Relaxed crystal structures

KPdSe (P63/mmc), relaxed in r2SCAN:
{"group": "P6_3/mmc", "cell": {"a": 4.25, "c": 9.89}, "sites": [["K", "2a", 0, 0, 0], ["Pd", "2c", "1/3", "2/3", 0.25], ["Se", "2d", "1/3", "2/3", 0.75]]}

NaPdSe (Pbam), relaxed in r2SCAN:
{"group": "Pbam", "cell": {"a": 6.333, "b": 8.718, "c": 4.627}, "sites": [["Pd", "4g", 0.3022, 0.0607, 0], ["Se", "4g", 0.0752, 0.8258, 0], ["Na", "4h", 0.6355, 0.176, 0.5]]}

NaCuSe (P63mc), relaxed in r2SCAN:
{"group": "P6_3mc", "cell": {"a": 4.117, "c": 9.22}, "sites": [["Cu", "2a", 0, 0, 0.99], ["Se", "2b", "1/3", "2/3", 0.0039], ["Na", "2b", "1/3", "2/3", 0.697]]}

NaAgSe (P63mc), relaxed in r2SCAN:
{"group": "P6_3mc", "cell": {"a": 4.508, "c": 8.676}, "sites": [["Ag", "2a", 0, 0, 0.962], ["Se", "2b", "1/3", "2/3", -0.0021], ["Na", "2b", "1/3", "2/3", 0.6698]]}
